Relaxed structures from a DFT study of these cases:
- tetrakis(dimethylamido)hafnium adsorbed on a full inhibitor layer of HCOOH (bound by HCOOH → CHO2* + ½ H2; 6.7 per nm²) on bare Cu(111)
- the reaction Hf(NMe2)4 → C8H23HfN4* + H* (by C-H scission; Hf(NMe2)4 = tetrakis(dimethylamido)hafnium) at a full inhibitor layer of HCOOH (bound by HCOOH → CHO2* + ½ H2; 6.7 per nm²) on bare Cu(111)
- the reaction Hf(NMe2)4 → Hf(NMe2)3* + NMe2* (Hf(NMe2)4 = tetrakis(dimethylamido)hafnium) at a full inhibitor layer of HCOOH (bound by HCOOH → CHO2* + ½ H2; 6.7 per nm²) on bare Cu(111)
- the reaction [CHO2]* + Hf(NMe2)4 → NMe2* + [CHO2]Hf(NMe2)3* (Hf(NMe2)4 = tetrakis(dimethylamido)hafnium) at a full inhibitor layer of HCOOH (bound by HCOOH → CHO2* + ½ H2; 6.7 per nm²) on bare Cu(111)
- tetrakis(dimethylamido)hafnium adsorbed on a full inhibitor layer of HCOOH (bound by HCOOH → CHO2* + ½ H2; 6.7 per nm²), less one molecule per cell, on bare Cu(111)
- the reaction Hf(NMe2)4 → C8H23HfN4* + H* (by C-H scission; Hf(NMe2)4 = tetrakis(dimethylamido)hafnium) at a full inhibitor layer of HCOOH (bound by HCOOH → CHO2* + ½ H2; 6.7 per nm²), less one molecule per cell, on bare Cu(111)

They can include metastable forms and reference structures, such as a clean host or a free molecule. Learned potentials proposed many of the starting structures, and made any amorphous part.

A slab (C18Cu108H34HfN4O20), relaxed in r2SCAN+rVV10 with the first 54 atoms held:
185
Lattice="13.0813 0 0 -6.5407 11.3288 0 0 0 30" pbc="T T F"
Cu 2.907 0 6
Cu 7.267 0 6
Cu 11.628 0 6
Cu 0.727 1.259 6
Cu 5.087 1.259 6
Cu 9.448 1.259 6
Cu -1.454 2.518 6
Cu 2.907 2.518 6
Cu 7.267 2.518 6
Cu 0.727 3.776 6
Cu 5.087 3.776 6
Cu 9.448 3.776 6
Cu -1.454 5.035 6
Cu 2.907 5.035 6
Cu 7.267 5.035 6
Cu -3.634 6.294 6
Cu 0.727 6.294 6
Cu 5.087 6.294 6
Cu -1.454 7.553 6
Cu 2.907 7.553 6
Cu 7.267 7.553 6
Cu -3.634 8.811 6
Cu 0.727 8.811 6
Cu 5.087 8.811 6
Cu -5.814 10.07 6
Cu -1.453 10.07 6
Cu 2.907 10.07 6
Cu 1.454 0 8.056
Cu 5.814 0 8.056
Cu 10.174 0 8.056
Cu -0.727 1.259 8.056
Cu 3.634 1.259 8.056
Cu 7.994 1.259 8.056
Cu 1.454 2.518 8.056
Cu 5.814 2.518 8.056
Cu 10.174 2.518 8.056
Cu -0.727 3.776 8.056
Cu 3.634 3.776 8.056
Cu 7.994 3.776 8.056
Cu -2.907 5.035 8.056
Cu 1.454 5.035 8.056
Cu 5.814 5.035 8.056
Cu -0.727 6.294 8.056
Cu 3.634 6.294 8.056
Cu 7.994 6.294 8.056
Cu -2.907 7.553 8.056
Cu 1.454 7.553 8.056
Cu 5.814 7.553 8.056
Cu -5.087 8.811 8.056
Cu -0.727 8.811 8.056
Cu 3.634 8.811 8.056
Cu -2.907 10.07 8.056
Cu 1.454 10.07 8.056
Cu 5.814 10.07 8.056
Cu 4.363 0.006 10.075
Cu 2.157 1.246 10.084
Cu 6.541 1.223 10.089
Cu 10.899 1.233 10.084
Cu -0.008 2.512 10.088
Cu 4.335 2.517 10.079
Cu 8.723 2.49 10.056
Cu -2.171 3.772 10.085
Cu 2.167 3.761 10.135
Cu 6.518 3.778 10.088
Cu -0.011 5.024 10.146
Cu 4.336 5.026 10.148
Cu 8.69 5.033 10.095
Cu -2.192 6.28 10.084
Cu 0.007 7.531 10.098
Cu 8.71 7.546 10.146
Cu -2.184 8.824 10.089
Cu 2.155 8.763 10.118
Cu -4.37 10.031 10.112
Cu 4.364 10.031 10.084
Cu 0.006 10.052 10.15
Cu 2.172 11.31 10.084
Cu 6.537 11.28 10.086
Cu 2.169 6.269 10.176
Cu 6.528 6.292 10.156
Cu 4.347 7.522 10.166
Cu 6.517 8.781 10.154
Cu 7.322 2.503 12.037
Cu 9.434 3.709 12.037
Cu -1.47 7.555 12.027
Cu 2.889 10.056 12.034
Cu 0.707 1.219 12.056
Cu 5.147 1.299 12.073
Cu 9.458 1.255 12.142
Cu 2.871 2.439 12.128
Cu 11.571 2.517 12.098
Cu 5.081 3.732 12.119
Cu 9.431 6.261 12.119
Cu -1.458 10.16 12.12
Cu -3.634 11.315 12.053
Cu 5.036 11.288 12.082
Cu 7.329 0.028 12.192
Cu 0.666 3.732 12.159
Cu -1.519 5 12.169
Cu 2.877 4.975 12.208
Cu 7.287 4.969 12.166
Cu 5.082 6.242 12.205
Cu 0.654 6.267 12.187
Cu 2.865 7.541 12.207
Cu 7.282 7.549 12.208
Cu -3.567 8.782 12.186
Cu 0.672 8.804 12.199
Cu 5.051 8.819 12.202
Cu -5.782 10.059 12.155
O -0.518 1.187 13.714
O 5.168 2.303 13.949
O -2.633 5.556 13.935
O -1.886 10.621 14.047
O 2.985 1.822 14.108
O 0.758 3.65 14.132
O 7.23 4.97 14.141
O 0.285 6.355 14.146
O 0.164 8.597 14.131
O -2.975 8.661 14.148
O -5.619 10.055 14.133
O 1.208 11.119 14.135
O 2.733 4.736 14.161
O 5.244 6.03 14.169
O 2.899 7.762 14.176
O 7.4 7.809 14.181
O 4.727 9.075 14.169
C 4.124 1.994 14.592
C 1.743 4.191 14.698
C 6.262 5.548 14.706
C 0.162 7.476 14.69
C 3.808 8.419 14.726
C 7.423 8.939 14.713
C -2.399 9.651 14.657
O 9.517 0.993 14.804
C 8.648 0.07 14.939
C -0.06 1.197 14.884
H 7.503 2.741 14.936
C 10.018 4.833 14.861
H 1.012 1.063 15.033
O 10.32 3.609 14.994
H 9.335 5.281 15.594
H 4.234 1.87 15.682
H 1.741 4.167 15.799
H 6.32 5.624 15.806
H 0.023 7.475 15.786
H 3.797 8.443 15.83
H 7.415 8.965 15.815
H -2.337 9.68 15.759
O 12.297 1.352 15.91
H 2.154 10.8 15.865
C 7.182 2.575 15.962
H 6.915 1.52 16.054
H 6.304 3.189 16.166
H -0.664 4.399 16.207
H -2.883 7.226 16.223
Hf 10.448 2.104 16.497
N 8.271 2.883 16.875
C -0.69 4.355 17.298
C -3.098 7.464 17.264
H -3.865 8.244 17.264
H 0.303 4.023 17.639
H -0.82 5.384 17.677
H -2.19 7.888 17.726
N -1.727 3.457 17.779
C 8.044 3.673 17.842
N 9.912 0.723 17.907
H -2.94 5.534 17.887
H 7.813 0.64 17.977
H 7.065 4.131 17.993
N -3.604 6.299 17.972
H 12.001 0.484 18.17
H 4.523 10.323 18.35
H 2.081 10.451 18.388
C 11.057 0.078 18.541
C 8.686 0.218 18.474
H 8.835 3.885 18.55
C -1.703 3.402 19.226
C 9.233 6.588 19.374
H 8.608 0.454 19.548
H 8.438 7.333 19.453
H 11.039 0.224 19.631
H 10.612 2.72 19.601
H -0.729 3.055 19.605
H -1.873 4.394 19.676
H 8.904 5.691 19.9
H -2.966 6.986 19.901

A slab (C17Cu108H33HfN4O18), relaxed in r2SCAN+rVV10 with the first 54 atoms held:
181
Lattice="13.0813 0 0 -6.5407 11.3288 0 0 0 27.5" pbc="T T F"
Cu 2.907 0 6
Cu 7.267 0 6
Cu 11.628 0 6
Cu 0.727 1.259 6
Cu 5.087 1.259 6
Cu 9.448 1.259 6
Cu -1.454 2.518 6
Cu 2.907 2.518 6
Cu 7.267 2.518 6
Cu 0.727 3.776 6
Cu 5.087 3.776 6
Cu 9.448 3.776 6
Cu -1.454 5.035 6
Cu 2.907 5.035 6
Cu 7.267 5.035 6
Cu -3.634 6.294 6
Cu 0.727 6.294 6
Cu 5.087 6.294 6
Cu -1.454 7.553 6
Cu 2.907 7.553 6
Cu 7.267 7.553 6
Cu -3.634 8.811 6
Cu 0.727 8.811 6
Cu 5.087 8.811 6
Cu -5.814 10.07 6
Cu -1.453 10.07 6
Cu 2.907 10.07 6
Cu 1.454 0 8.055
Cu 5.814 0 8.055
Cu 10.174 0 8.055
Cu -0.727 1.259 8.055
Cu 3.634 1.259 8.055
Cu 7.994 1.259 8.055
Cu 1.454 2.518 8.055
Cu 5.814 2.518 8.055
Cu 10.174 2.518 8.055
Cu -0.727 3.776 8.055
Cu 3.634 3.776 8.055
Cu 7.994 3.776 8.055
Cu -2.907 5.035 8.055
Cu 1.454 5.035 8.055
Cu 5.814 5.035 8.055
Cu -0.727 6.294 8.055
Cu 3.634 6.294 8.055
Cu 7.994 6.294 8.055
Cu -2.907 7.553 8.055
Cu 1.454 7.553 8.055
Cu 5.814 7.553 8.055
Cu -5.087 8.811 8.055
Cu -0.727 8.811 8.055
Cu 3.634 8.811 8.055
Cu -2.907 10.07 8.055
Cu 1.454 10.07 8.055
Cu 5.814 10.07 8.055
Cu 2.184 1.247 10.097
Cu 6.507 1.244 10.097
Cu 10.901 1.229 10.107
Cu -0.028 2.515 10.104
Cu 4.352 2.5 10.112
Cu 8.718 2.506 10.101
Cu 2.152 3.753 10.09
Cu 6.535 3.76 10.075
Cu 10.9 3.758 10.098
Cu 4.354 5.016 10.11
Cu 8.708 5.029 10.085
Cu -2.182 6.296 10.105
Cu 2.17 6.256 10.092
Cu 6.524 6.277 10.126
Cu 4.369 7.538 10.087
Cu 8.713 7.553 10.113
Cu 2.159 8.798 10.07
Cu 6.525 8.773 10.127
Cu -0.029 10.02 10.121
Cu 4.379 10.05 10.134
Cu -4.351 10.07 10.119
Cu 2.169 11.307 10.058
Cu 6.517 11.306 10.087
Cu 0.002 5.032 10.151
Cu -0.009 7.532 10.156
Cu -2.204 8.792 10.159
Cu -2.188 11.295 10.154
Cu 2.91 7.539 12.011
Cu 0.716 11.309 12.05
Cu 0.696 1.225 12.051
Cu 9.411 1.203 12.092
Cu 2.884 2.519 12.107
Cu 7.278 2.475 12.106
Cu 11.569 2.468 12.142
Cu 9.397 3.733 12.094
Cu 5.114 3.751 12.106
Cu -1.407 5.031 12.11
Cu 2.9 4.99 12.114
Cu 7.257 5.013 12.11
Cu 9.412 6.301 12.089
Cu 2.904 10.074 12.069
Cu 7.23 10.057 12.073
Cu 2.851 0.027 12.192
Cu 5.093 1.238 12.168
Cu 0.663 3.71 12.166
Cu 0.768 6.272 12.207
Cu 5.035 6.267 12.161
Cu -1.461 7.529 12.187
Cu 7.244 7.508 12.163
Cu -3.695 8.833 12.19
Cu 0.785 8.816 12.184
Cu 5.058 8.789 12.209
Cu -1.438 10.042 12.203
Cu 5.088 11.298 12.232
O -2.82 4.942 13.567
O 6.41 3.737 13.743
O 2.994 3.778 13.88
H 9.154 0.578 14.007
O 2.822 0.471 14.131
O 4.898 1.337 14.124
O 11.345 2.395 14.094
O 4.764 6.332 14.124
O 1.317 6.445 14.139
O 7.558 7.195 14.111
O 1.366 8.695 14.11
O 11.805 0.2 14.206
O 0.778 3.621 14.175
O -1.495 7.601 14.166
O 4.855 8.584 14.171
O -4.064 8.899 14.155
O -1.357 9.849 14.164
H 8.145 2.05 14.271
H 7.473 0.416 14.538
C 1.938 3.749 14.598
C 3.857 0.913 14.687
C 8.364 1.061 14.68
C 11.585 1.326 14.718
C 4.797 7.449 14.703
C 1.47 7.573 14.669
C 8.298 8.029 14.695
C -1.445 8.73 14.72
C 10.226 4.63 14.822
C 6.006 3.606 14.962
H 4.966 3.9 15.142
O 9.223 4.149 15.345
H -1.942 4.846 15.388
H 2.089 3.833 15.685
H 1.73 7.584 15.74
H 3.848 0.954 15.787
H 11.586 1.391 15.814
H 4.762 7.427 15.804
H 8.312 7.985 15.795
H -1.47 8.734 15.821
O 6.7 3.195 15.898
N 8.791 1.151 16.021
H 3.318 10.652 16.039
H 7.057 5.768 16.106
H 1.605 10.511 16.437
C 2.489 11.156 16.562
Hf 8.538 2.991 17.167
C 6.94 5.833 17.188
H 6.266 1.11 17.405
H 5.87 5.673 17.421
H 7.165 6.868 17.496
H -1.063 4.559 17.615
H 2.724 11.21 17.625
H -2.649 5.353 17.783
N 7.784 4.894 17.869
H -0.911 2.129 17.971
N 10.386 3.271 18.028
C -2.021 4.544 18.162
H 10.715 1.237 18.446
C 6.549 1.067 18.459
C 11.221 2.201 18.526
H 6.715 0.009 18.721
N 7.731 1.862 18.711
H 5.691 1.414 19.057
H -1.785 4.767 19.215
C 7.867 5.196 19.275
H 8.22 6.226 19.446
H 11.488 2.351 19.584
H 8.554 4.516 19.78
H 6.886 5.115 19.773
C 8.141 1.76 20.088
H 9.059 2.321 20.26
H 8.319 0.711 20.377
H 7.37 2.147 20.773

A slab (C17Cu108H33HfN4O18), relaxed in r2SCAN+rVV10 with the first 54 atoms held:
181
Lattice="13.0813 0 0 -6.5407 11.3288 0 0 0 27.5" pbc="T T F"
Cu 2.907 0 6
Cu 7.267 0 6
Cu 11.628 0 6
Cu 0.727 1.259 6
Cu 5.087 1.259 6
Cu 9.448 1.259 6
Cu -1.454 2.518 6
Cu 2.907 2.518 6
Cu 7.267 2.518 6
Cu 0.727 3.776 6
Cu 5.087 3.776 6
Cu 9.448 3.776 6
Cu -1.454 5.035 6
Cu 2.907 5.035 6
Cu 7.267 5.035 6
Cu -3.634 6.294 6
Cu 0.727 6.294 6
Cu 5.087 6.294 6
Cu -1.454 7.553 6
Cu 2.907 7.553 6
Cu 7.267 7.553 6
Cu -3.634 8.811 6
Cu 0.727 8.811 6
Cu 5.087 8.811 6
Cu -5.814 10.07 6
Cu -1.453 10.07 6
Cu 2.907 10.07 6
Cu 1.454 0 8.055
Cu 5.814 0 8.055
Cu 10.174 0 8.055
Cu -0.727 1.259 8.055
Cu 3.634 1.259 8.055
Cu 7.994 1.259 8.055
Cu 1.454 2.518 8.055
Cu 5.814 2.518 8.055
Cu 10.174 2.518 8.055
Cu -0.727 3.776 8.055
Cu 3.634 3.776 8.055
Cu 7.994 3.776 8.055
Cu -2.907 5.035 8.055
Cu 1.454 5.035 8.055
Cu 5.814 5.035 8.055
Cu -0.727 6.294 8.055
Cu 3.634 6.294 8.055
Cu 7.994 6.294 8.055
Cu -2.907 7.553 8.055
Cu 1.454 7.553 8.055
Cu 5.814 7.553 8.055
Cu -5.087 8.811 8.055
Cu -0.727 8.811 8.055
Cu 3.634 8.811 8.055
Cu -2.907 10.07 8.055
Cu 1.454 10.07 8.055
Cu 5.814 10.07 8.055
Cu 2.188 1.244 10.1
Cu 6.507 1.245 10.098
Cu 10.9 1.225 10.093
Cu -0.017 2.51 10.081
Cu 4.356 2.498 10.108
Cu 8.714 2.507 10.089
Cu 2.159 3.757 10.091
Cu 6.538 3.764 10.069
Cu 10.898 3.773 10.07
Cu 0.001 5.034 10.133
Cu 4.352 5.023 10.108
Cu 8.72 5.023 10.105
Cu -2.194 6.299 10.132
Cu 2.169 6.255 10.095
Cu 6.527 6.289 10.135
Cu 4.371 7.543 10.085
Cu 8.7 7.534 10.107
Cu -2.183 8.793 10.112
Cu 2.151 8.795 10.076
Cu -0.031 10.022 10.138
Cu 4.372 10.045 10.123
Cu -4.381 10.084 10.135
Cu 2.161 11.303 10.057
Cu 6.523 11.29 10.1
Cu -0.011 7.532 10.162
Cu 6.535 8.79 10.178
Cu -2.19 11.296 10.156
Cu 0.697 1.244 12.039
Cu 2.893 7.534 12.014
Cu 9.406 1.201 12.078
Cu 2.898 2.518 12.108
Cu 7.301 2.473 12.108
Cu 11.593 2.455 12.081
Cu 0.671 3.711 12.135
Cu 9.438 3.706 12.104
Cu 5.112 3.754 12.086
Cu 2.9 4.988 12.131
Cu 7.279 5.012 12.094
Cu -1.43 5.053 12.103
Cu -3.657 8.814 12.063
Cu 2.881 10.077 12.07
Cu 0.715 11.308 12.068
Cu 2.873 0.026 12.214
Cu 11.589 0.006 12.193
Cu 5.11 1.243 12.172
Cu 0.757 6.265 12.2
Cu 5.045 6.275 12.154
Cu 9.422 6.273 12.151
Cu -1.477 7.531 12.196
Cu 7.262 7.538 12.22
Cu 0.768 8.813 12.207
Cu 5.016 8.795 12.202
Cu -1.466 10.036 12.217
Cu 7.247 10.065 12.201
O -2.154 3.847 13.588
O 6.44 3.797 13.687
O 2.933 3.763 13.917
O 11.835 0.215 14.148
O 2.87 0.577 14.138
O 4.969 1.387 14.139
O 0.714 3.516 14.14
O 9.167 5.96 14.082
O 4.707 6.32 14.114
O 1.212 6.401 14.147
O 4.637 8.57 14.15
O 7.12 10.222 14.147
O 7.384 7.316 14.193
O -1.579 7.604 14.173
O 1.208 8.654 14.158
O -1.606 9.853 14.193
H 9.06 0.292 14.32
H 7.856 1.609 14.372
C 1.862 3.664 14.599
C 3.911 1.002 14.696
C 8.242 6.553 14.696
C 4.653 7.437 14.689
C 1.304 7.525 14.702
C -1.623 8.723 14.74
C 6.225 10.896 14.704
H 0.816 11.246 14.652
C 10.646 3.818 14.843
C 8.142 0.67 14.851
C 6.101 3.751 14.93
H 5.06 4.015 15.146
O 9.632 3.271 15.274
H -1.705 4.301 15.505
H 1.977 3.704 15.692
H 3.888 1.065 15.796
O 6.87 3.455 15.848
H 8.181 6.362 15.778
H 4.597 7.418 15.789
H 1.496 7.521 15.788
H -1.681 8.714 15.84
H 6.254 10.934 15.803
N 8.383 0.868 16.237
H 11.016 1.235 16.35
H 2.897 10.392 16.492
H 1.17 10.293 16.84
C 2.051 10.951 16.926
H 5.949 1.218 17.218
Hf 8.529 2.836 17.174
H -0.76 2.01 17.278
H -3.302 6.511 17.311
C 11.345 1.502 17.355
H -2.376 5.053 17.708
H 7.297 6.469 17.75
H 11.523 0.565 17.909
N 8.633 4.816 17.894
N 10.37 2.333 18.019
C 9.82 5.632 17.979
H 2.253 11.13 17.984
C 6.005 1.39 18.294
H 6.575 4.937 18.28
C 7.474 5.554 18.344
H 5.069 1.863 18.632
N 7.149 2.207 18.617
H 6.055 0.403 18.785
H -3.107 6.025 18.997
C 10.83 2.728 19.328
H -1.253 3.191 19.281
H 7.584 5.885 19.39
H 10.147 3.45 19.777
H 10.915 1.866 20.008
C 7.195 2.512 20.025
H 8.007 3.205 20.245
H 6.254 2.972 20.366
H 7.34 1.606 20.634

A slab (C9Cu108H9O18), relaxed in r2SCAN+rVV10 with the first 54 atoms held:
144
Lattice="13.0813 0 0 -6.5407 11.3288 0 0 0 22.5" pbc="T T F"
Cu 2.907 0 6
Cu 7.267 0 6
Cu 11.628 0 6
Cu 0.727 1.259 6
Cu 5.087 1.259 6
Cu 9.448 1.259 6
Cu -1.454 2.518 6
Cu 2.907 2.518 6
Cu 7.267 2.518 6
Cu 0.727 3.776 6
Cu 5.087 3.776 6
Cu 9.448 3.776 6
Cu -1.454 5.035 6
Cu 2.907 5.035 6
Cu 7.267 5.035 6
Cu -3.634 6.294 6
Cu 0.727 6.294 6
Cu 5.087 6.294 6
Cu -1.454 7.553 6
Cu 2.907 7.553 6
Cu 7.267 7.553 6
Cu -3.634 8.811 6
Cu 0.727 8.811 6
Cu 5.087 8.811 6
Cu -5.814 10.07 6
Cu -1.453 10.07 6
Cu 2.907 10.07 6
Cu 1.454 0 8.056
Cu 5.814 0 8.056
Cu 10.174 0 8.056
Cu -0.727 1.259 8.056
Cu 3.634 1.259 8.056
Cu 7.994 1.259 8.056
Cu 1.454 2.518 8.056
Cu 5.814 2.518 8.056
Cu 10.174 2.518 8.056
Cu -0.727 3.776 8.056
Cu 3.634 3.776 8.056
Cu 7.994 3.776 8.056
Cu -2.907 5.035 8.056
Cu 1.454 5.035 8.056
Cu 5.814 5.035 8.056
Cu -0.727 6.294 8.056
Cu 3.634 6.294 8.056
Cu 7.994 6.294 8.056
Cu -2.907 7.553 8.056
Cu 1.454 7.553 8.056
Cu 5.814 7.553 8.056
Cu -5.087 8.811 8.056
Cu -0.727 8.811 8.056
Cu 3.634 8.811 8.056
Cu -2.907 10.07 8.056
Cu 1.454 10.07 8.056
Cu 5.814 10.07 8.056
Cu 2.178 1.245 10.101
Cu 10.886 1.228 10.129
Cu 6.516 1.251 10.1
Cu -0.036 2.509 10.099
Cu 4.348 2.499 10.103
Cu 8.715 2.498 10.105
Cu 2.156 3.752 10.093
Cu 6.538 3.765 10.072
Cu 10.895 3.766 10.069
Cu 0.014 5.031 10.119
Cu 4.352 5.02 10.106
Cu 8.72 5.017 10.104
Cu -2.198 6.308 10.108
Cu 2.172 6.254 10.095
Cu 6.532 6.286 10.135
Cu 4.372 7.542 10.085
Cu 8.7 7.534 10.107
Cu -2.181 8.794 10.11
Cu 2.154 8.795 10.069
Cu -0.029 10.023 10.127
Cu 4.376 10.047 10.126
Cu -4.379 10.084 10.132
Cu -2.189 11.299 10.146
Cu 2.175 11.32 10.082
Cu 6.521 11.293 10.098
Cu -0.008 7.53 10.155
Cu 6.538 8.787 10.175
Cu 0.68 1.252 12.045
Cu 2.896 7.525 12.016
Cu 2.88 2.514 12.113
Cu 7.291 2.48 12.119
Cu 11.579 2.509 12.138
Cu 0.648 3.728 12.148
Cu 5.083 3.746 12.088
Cu 9.481 3.763 12.106
Cu -1.436 5.049 12.052
Cu 2.896 4.986 12.13
Cu 7.299 5.019 12.105
Cu 5.05 6.27 12.145
Cu 9.458 6.265 12.141
Cu -3.649 8.811 12.062
Cu 2.887 10.05 12.062
Cu 0.697 11.296 12.062
Cu 2.865 0.029 12.208
Cu 5.104 1.237 12.151
Cu 9.367 1.178 12.164
Cu 0.752 6.264 12.201
Cu -1.464 7.524 12.192
Cu 7.282 7.528 12.222
Cu 0.764 8.815 12.191
Cu 5.028 8.785 12.201
Cu -1.476 10.036 12.202
Cu 7.259 10.057 12.189
Cu 5.063 11.327 12.185
O 6.497 3.801 13.537
O 10.594 3.19 13.844
O 2.953 3.783 13.896
O 11.918 0.232 14.123
O 2.881 0.637 14.115
O 5.005 1.381 14.105
O 9.209 1.451 14.136
O 0.734 3.543 14.136
O 9.257 5.947 14.061
O 4.789 6.294 14.104
O 1.302 6.447 14.119
O 4.689 8.543 14.143
O 1.218 8.698 14.133
O 7.174 10.203 14.135
O 7.475 7.309 14.184
O -1.524 7.617 14.16
O -1.655 9.861 14.165
C 9.906 2.389 14.567
C 1.884 3.689 14.586
C 3.943 1.024 14.669
C 8.361 6.571 14.683
C 4.73 7.409 14.681
C 1.358 7.574 14.676
C -1.611 8.736 14.72
C 6.298 10.907 14.685
C 6.427 3.826 14.875
H 5.388 3.813 15.231
H 9.938 2.563 15.647
O 7.391 3.874 15.592
H 2.005 3.729 15.678
H 3.932 1.074 15.769
H 8.351 6.45 15.774
H 4.697 7.388 15.781
H 1.556 7.574 15.759
H -1.653 8.733 15.82
H 6.336 10.97 15.782

A slab (C17Cu108H33HfN4O18, net moment 1 μB), relaxed in r2SCAN+rVV10 with the first 54 atoms held:
181
Lattice="13.0813 0 0 -6.5407 11.3288 0 0 0 27.5" pbc="T T F"
Cu 2.907 0 6
Cu 7.267 0 6
Cu 11.628 0 6
Cu 0.727 1.259 6
Cu 5.087 1.259 6
Cu 9.448 1.259 6
Cu -1.454 2.518 6
Cu 2.907 2.518 6
Cu 7.267 2.518 6
Cu 0.727 3.776 6
Cu 5.087 3.776 6
Cu 9.448 3.776 6
Cu -1.454 5.035 6
Cu 2.907 5.035 6
Cu 7.267 5.035 6
Cu -3.634 6.294 6
Cu 0.727 6.294 6
Cu 5.087 6.294 6
Cu -1.454 7.553 6
Cu 2.907 7.553 6
Cu 7.267 7.553 6
Cu -3.634 8.811 6
Cu 0.727 8.811 6
Cu 5.087 8.811 6
Cu -5.814 10.07 6
Cu -1.453 10.07 6
Cu 2.907 10.07 6
Cu 1.454 0 8.055
Cu 5.814 0 8.055
Cu 10.174 0 8.055
Cu -0.727 1.259 8.055
Cu 3.634 1.259 8.055
Cu 7.994 1.259 8.055
Cu 1.454 2.518 8.055
Cu 5.814 2.518 8.055
Cu 10.174 2.518 8.055
Cu -0.727 3.776 8.055
Cu 3.634 3.776 8.055
Cu 7.994 3.776 8.055
Cu -2.907 5.035 8.055
Cu 1.454 5.035 8.055
Cu 5.814 5.035 8.055
Cu -0.727 6.294 8.055
Cu 3.634 6.294 8.055
Cu 7.994 6.294 8.055
Cu -2.907 7.553 8.055
Cu 1.454 7.553 8.055
Cu 5.814 7.553 8.055
Cu -5.087 8.811 8.055
Cu -0.727 8.811 8.055
Cu 3.634 8.811 8.055
Cu -2.907 10.07 8.055
Cu 1.454 10.07 8.055
Cu 5.814 10.07 8.055
Cu 2.188 1.245 10.101
Cu 6.506 1.244 10.099
Cu 10.902 1.225 10.089
Cu -0.016 2.512 10.081
Cu 4.356 2.497 10.111
Cu 8.712 2.51 10.08
Cu 2.16 3.757 10.092
Cu 6.538 3.764 10.07
Cu 10.9 3.773 10.068
Cu 0.001 5.035 10.134
Cu 4.354 5.022 10.109
Cu 8.721 5.025 10.101
Cu -2.194 6.299 10.132
Cu 2.17 6.254 10.096
Cu 6.528 6.291 10.135
Cu 4.371 7.542 10.086
Cu 8.701 7.535 10.107
Cu -2.183 8.794 10.113
Cu 2.149 8.792 10.075
Cu -0.031 10.022 10.142
Cu 4.372 10.044 10.123
Cu -4.383 10.086 10.137
Cu 2.161 11.301 10.052
Cu 6.522 11.291 10.101
Cu -0.01 7.533 10.165
Cu 6.534 8.792 10.18
Cu -2.19 11.296 10.159
Cu 0.696 1.245 12.039
Cu 2.893 7.533 12.015
Cu 9.402 1.205 12.062
Cu 2.9 2.518 12.11
Cu 7.305 2.469 12.111
Cu 11.59 2.454 12.078
Cu 0.672 3.71 12.137
Cu 9.437 3.703 12.091
Cu 5.117 3.752 12.086
Cu 2.902 4.987 12.131
Cu 7.281 5.011 12.088
Cu -1.433 5.05 12.102
Cu -3.658 8.817 12.063
Cu 2.877 10.077 12.064
Cu 0.726 11.312 12.07
Cu 2.874 0.026 12.215
Cu 11.579 0.008 12.194
Cu 5.117 1.24 12.179
Cu 0.758 6.264 12.199
Cu 5.049 6.273 12.155
Cu 9.419 6.271 12.151
Cu -1.478 7.53 12.197
Cu 7.263 7.543 12.22
Cu 0.769 8.813 12.219
Cu 5.013 8.794 12.205
Cu -1.461 10.036 12.222
Cu 7.24 10.071 12.208
O -2.155 3.853 13.601
O 6.444 3.791 13.703
O 2.934 3.75 13.925
O 2.877 0.568 14.141
O 0.713 3.507 14.144
O 9.15 5.952 14.086
O 4.735 6.308 14.121
O 1.208 6.39 14.149
O 11.777 0.199 14.159
O 4.978 1.376 14.152
O 7.398 7.349 14.196
O -1.594 7.596 14.177
O 1.196 8.642 14.181
O 4.624 8.557 14.156
O -1.597 9.845 14.203
O 7.093 10.251 14.156
H 7.87 1.439 14.512
H 8.992 0.059 14.638
C 1.861 3.652 14.604
C 3.917 0.991 14.703
C 8.239 6.568 14.7
C 4.66 7.424 14.695
C 1.295 7.509 14.713
C -1.628 8.715 14.745
C 6.183 10.902 14.712
C 10.591 3.851 14.836
C 6.103 3.753 14.938
H 0.745 11.16 15.029
C 8.114 0.553 15.1
O 9.596 3.243 15.247
H 5.052 3.978 15.153
H -1.832 4.408 15.515
H 1.973 3.688 15.698
H 3.888 1.05 15.804
H 8.177 6.379 15.782
H 4.606 7.404 15.796
H 1.485 7.493 15.799
H -1.691 8.702 15.846
H 6.211 10.939 15.812
O 6.881 3.503 15.869
H 11.042 1.402 16.333
N 8.405 0.913 16.453
H 2.9 10.476 16.884
H 5.864 1.545 17.249
Hf 8.56 3.053 17.203
C 11.372 1.678 17.335
H -0.726 2.169 17.251
H -3.271 6.721 17.296
H 1.19 10.458 17.312
C 2.086 11.097 17.288
H -2.331 5.266 17.673
H 7.341 6.674 17.778
H 11.534 0.744 17.899
N 8.677 5.02 17.88
N 10.41 2.535 17.993
C -3.216 5.84 17.958
H 8.875 0.08 18.303
C 5.992 1.65 18.329
H 6.624 5.135 18.298
C 7.523 5.753 18.359
N 7.172 2.422 18.631
H 5.088 2.122 18.746
H 6.044 0.634 18.757
H -3.053 6.225 18.978
H -1.183 3.365 19.237
C 10.891 2.925 19.3
H 7.65 6.067 19.407
H 10.231 3.665 19.752
H 10.963 2.065 19.985
C 7.311 2.624 20.053
H 8.148 3.288 20.271
H 6.401 3.077 20.478
H 7.475 1.678 20.593
